Relaxed surfaces of Ho6ScSe8 (Fm-3m)

Miller indices refer to the conventional cell with roughly a = 11.4 Å. A slab's termination, or an adsorbate's site, needn't be the most stable one. Unless it was free, the lattice is the bulk crystal's, which may come from another functional.

A (100) slab (12 Ho, 2 Sc and 16 Se atoms), relaxed in r2SCAN with the first 15 atoms held:
30
Lattice="8.0163 0 0 0 8.0163 0 0 0 23.8866" pbc="T T F"
Se 0 0 10.46
Se 4.008 0 10.504
Ho 2.004 2.004 10.504
Ho 6.012 2.004 10.504
Se 0 4.008 10.504
Se 4.008 4.008 10.548
Ho 2.004 6.012 10.504
Ho 6.012 6.012 10.504
Ho 4.008 0 13.338
Se 2.035 2.035 13.338
Se 5.981 2.035 13.338
Ho 0 4.008 13.338
Sc 4.008 4.008 13.338
Se 2.035 5.981 13.338
Se 5.981 5.981 13.338
Se 1.92 1.92 7.581
Se 6.096 1.92 7.581
Se 1.92 6.096 7.581
Se 6.096 6.096 7.581
Ho 4.008 0 7.818
Ho 0 4.008 7.818
Sc 0 0 7.869
Ho 2.006 2.006 16
Ho 6.01 2.006 16
Ho 2.006 6.01 16
Ho 6.01 6.01 16
Se 4.008 4.008 16.332
Se 4.008 0 16.357
Se 0 4.008 16.357
Se 0 0 16.595
